Relaxed structures: V(110) on Nb2C(01−12) (anti-CdI2 structure)

The metal film is strained to fit the substrate, and the learned potential PET-MAD placed it. DFT then relaxed the substrate's upper half and the film's two nearest planes, with the rest of the film rigid.

The interface (20 C, 40 Nb and 60 V atoms), relaxed in r2SCAN+rVV10:
120
Lattice="6.2538 7.3519 0 -6.2539 7.3519 0 0 0 27.1374" pbc="T T F"
Nb -1.562 5.429 5.5
Nb 1.565 5.429 5.5
Nb -1.562 12.781 5.5
Nb 1.565 12.781 5.5
C -3.125 3.944 5.636
C 0.002 3.944 5.636
C 3.129 3.944 5.636
C 0.002 11.296 5.636
Nb -1.561 2.507 6.082
Nb 1.566 2.507 6.082
Nb -1.561 9.859 6.082
Nb 1.566 9.859 6.082
Nb 0.001 0.142 7.195
Nb -3.126 7.494 7.195
Nb 0 7.494 7.195
Nb 3.127 7.494 7.195
C -4.69 5.982 7.532
C -1.563 5.982 7.532
C 1.564 5.982 7.532
C 4.691 5.982 7.532
Nb -3.127 4.488 7.851
Nb 0 4.488 7.851
Nb 3.127 4.488 7.851
Nb 0 11.84 7.851
Nb -1.563 2.136 9.018
Nb 1.563 2.136 9.018
Nb -1.563 9.488 9.018
Nb 1.563 9.488 9.018
C 0 0.628 9.327
C -3.127 7.98 9.327
C 0 7.98 9.327
C 3.127 7.98 9.327
Nb -4.685 6.474 9.633
Nb -1.563 6.476 9.643
Nb 1.559 6.474 9.633
Nb 4.691 6.473 9.646
Nb 3.133 4.129 10.799
Nb -0.006 11.481 10.799
Nb -3.115 4.125 10.926
Nb -0.013 4.125 10.926
C -1.564 2.599 11.108
C 1.584 2.597 11.079
C 1.543 9.949 11.078
C -1.563 9.973 11.141
Nb 0.005 1.121 11.452
Nb -3.114 8.451 11.52
Nb -0.013 8.451 11.52
Nb 3.121 8.473 11.452
Nb -4.717 6.146 12.56
Nb -1.564 6.123 12.647
Nb 1.59 6.145 12.56
Nb 4.691 6.203 12.727
C 3.118 4.692 12.909
C 0.008 12.044 12.909
Nb 1.549 3.151 13.126
Nb 1.578 10.503 13.125
Nb -1.564 10.551 13.225
Nb -1.564 3.069 13.253
C -3.084 4.748 13.416
C -0.044 4.748 13.415
V 0.475 0.658 14.672
V 2.652 8.011 14.671
V -1.564 7.951 14.806
V 2.878 4.983 14.939
V -3.616 6.438 14.911
V 0.487 6.439 14.91
V 0.249 12.334 14.939
V -1.563 5.013 15.125
V -3.646 9.293 15.139
V 0.519 9.293 15.138
V 0.506 3.639 15.312
V 4.691 6.601 15.336
V 2.622 10.989 15.311
V -1.561 2.006 15.494
V -1.563 10.719 15.713
V -1.563 6.491 17.136
V 2.565 6.502 17.165
V -3.662 7.901 17.179
V 0.536 7.901 17.179
V 0.561 13.854 17.166
V 0.569 2.03 17.267
V 2.557 3.533 17.325
V -1.563 3.603 17.346
V -3.656 5.05 17.269
V 0.529 5.051 17.269
V 4.69 7.957 17.345
V -1.563 9.276 17.335
V 2.559 9.382 17.266
V 0.571 10.885 17.325
V -1.563 12.422 17.383
V -1.562 2.063 19.383
V 0.522 3.533 19.383
V -1.562 5.003 19.383
V 2.607 5.003 19.383
V -3.647 6.474 19.383
V 0.522 6.474 19.383
V 4.692 6.474 19.383
V -5.732 7.944 19.383
V -1.562 7.944 19.383
V 2.607 7.944 19.383
V -3.647 9.415 19.383
V 0.522 9.415 19.383
V -1.562 10.885 19.383
V 2.607 10.885 19.383
V 0.522 12.355 19.383
V 0.522 2.063 21.487
V -1.562 3.533 21.487
V 2.607 3.533 21.487
V -3.647 5.003 21.487
V 0.522 5.003 21.487
V -1.562 6.474 21.487
V 2.607 6.474 21.487
V -3.647 7.944 21.487
V 0.522 7.944 21.487
V 4.692 7.944 21.487
V -1.562 9.415 21.487
V 2.607 9.415 21.487
V 0.522 10.885 21.487
V -1.562 12.355 21.487
V 0.522 13.826 21.487

The substrate's slab alone (20 C and 40 Nb atoms), relaxed in r2SCAN+rVV10:
60
Lattice="6.2538 7.3519 0 -6.2539 7.3519 0 0 0 27.1374" pbc="T T F"
Nb -1.562 5.429 5.5
Nb 1.565 5.429 5.5
Nb -1.562 12.781 5.5
Nb 1.565 12.781 5.5
C -3.125 3.944 5.636
C 0.002 3.944 5.636
C 3.129 3.944 5.636
C 0.002 11.296 5.636
Nb -1.561 2.507 6.082
Nb 1.566 2.507 6.082
Nb -1.561 9.859 6.082
Nb 1.566 9.859 6.082
Nb 0.001 0.142 7.195
Nb -3.126 7.494 7.195
Nb 0 7.494 7.195
Nb 3.127 7.494 7.195
C -4.69 5.982 7.532
C -1.563 5.982 7.532
C 1.564 5.982 7.532
C 4.691 5.982 7.532
Nb -3.127 4.488 7.851
Nb 0 4.488 7.851
Nb 3.127 4.488 7.851
Nb 0 11.84 7.851
Nb -1.563 2.136 9.018
Nb 1.563 2.136 9.018
Nb -1.563 9.488 9.018
Nb 1.563 9.488 9.018
C 0 0.628 9.327
C -3.127 7.98 9.327
C 0 7.98 9.327
C 3.127 7.98 9.327
Nb -4.69 6.477 9.643
Nb -1.563 6.477 9.643
Nb 1.563 6.477 9.643
Nb 4.69 6.477 9.643
Nb -3.127 4.12 10.803
Nb 0 4.12 10.803
Nb 3.127 4.12 10.803
Nb 0 11.472 10.803
C -1.564 2.627 11.12
C 1.563 2.627 11.12
C -1.563 9.979 11.12
C 1.563 9.979 11.12
Nb 0 1.116 11.462
Nb -3.127 8.468 11.462
Nb 0 8.468 11.462
Nb 3.127 8.468 11.462
Nb -4.69 6.1 12.572
Nb -1.563 6.1 12.572
Nb 1.563 6.1 12.572
Nb 4.69 6.1 12.572
C -3.127 4.66 13.02
C 0 4.66 13.02
C 3.127 4.66 13.02
C 0 12.012 13.02
Nb -1.564 3.177 13.154
Nb 1.563 3.177 13.154
Nb -1.564 10.529 13.154
Nb 1.563 10.529 13.154

The strained film alone (60 V atoms), relaxed in r2SCAN+rVV10:
60
Lattice="6.2538 7.3519 0 -6.2539 7.3519 0 0 0 27.1374" pbc="T T F"
V 0.211 0.784 15.46
V -1.873 2.254 15.46
V 0.211 3.724 15.46
V -1.873 5.195 15.46
V 2.296 5.195 15.46
V -3.958 6.665 15.46
V 0.211 6.665 15.46
V 4.38 6.665 15.46
V -1.873 8.136 15.46
V 2.296 8.136 15.46
V -3.958 9.606 15.46
V 0.211 9.606 15.46
V -1.873 11.076 15.46
V 2.296 11.076 15.46
V 0.211 12.547 15.46
V 0.211 2.255 17.475
V -1.874 3.725 17.475
V 2.295 3.725 17.475
V -3.959 5.195 17.475
V 0.211 5.195 17.475
V 4.38 5.195 17.475
V -1.874 6.666 17.475
V 2.295 6.666 17.475
V -3.959 8.136 17.475
V 0.211 8.136 17.475
V 4.38 8.136 17.475
V -1.874 9.606 17.475
V 2.295 9.606 17.475
V 0.211 11.077 17.475
V 0.21 14.018 17.475
V 0.212 0.785 19.575
V -1.873 2.255 19.575
V 0.212 3.726 19.575
V -1.873 5.196 19.575
V 2.296 5.196 19.575
V -3.958 6.666 19.575
V 0.212 6.666 19.575
V 4.381 6.666 19.575
V -1.873 8.137 19.575
V 2.296 8.137 19.575
V -3.958 9.607 19.575
V 0.212 9.607 19.575
V -1.873 11.078 19.575
V 2.296 11.078 19.575
V 0.212 12.548 19.575
V 0.212 2.255 21.68
V -1.873 3.726 21.68
V 2.296 3.726 21.68
V -3.958 5.196 21.68
V 0.212 5.196 21.68
V 4.381 5.196 21.68
V -1.873 6.666 21.68
V 2.296 6.666 21.68
V -3.958 8.137 21.68
V 0.212 8.137 21.68
V 4.381 8.137 21.68
V -1.873 9.607 21.68
V 2.296 9.607 21.68
V 0.212 11.078 21.68
V 0.212 14.018 21.68
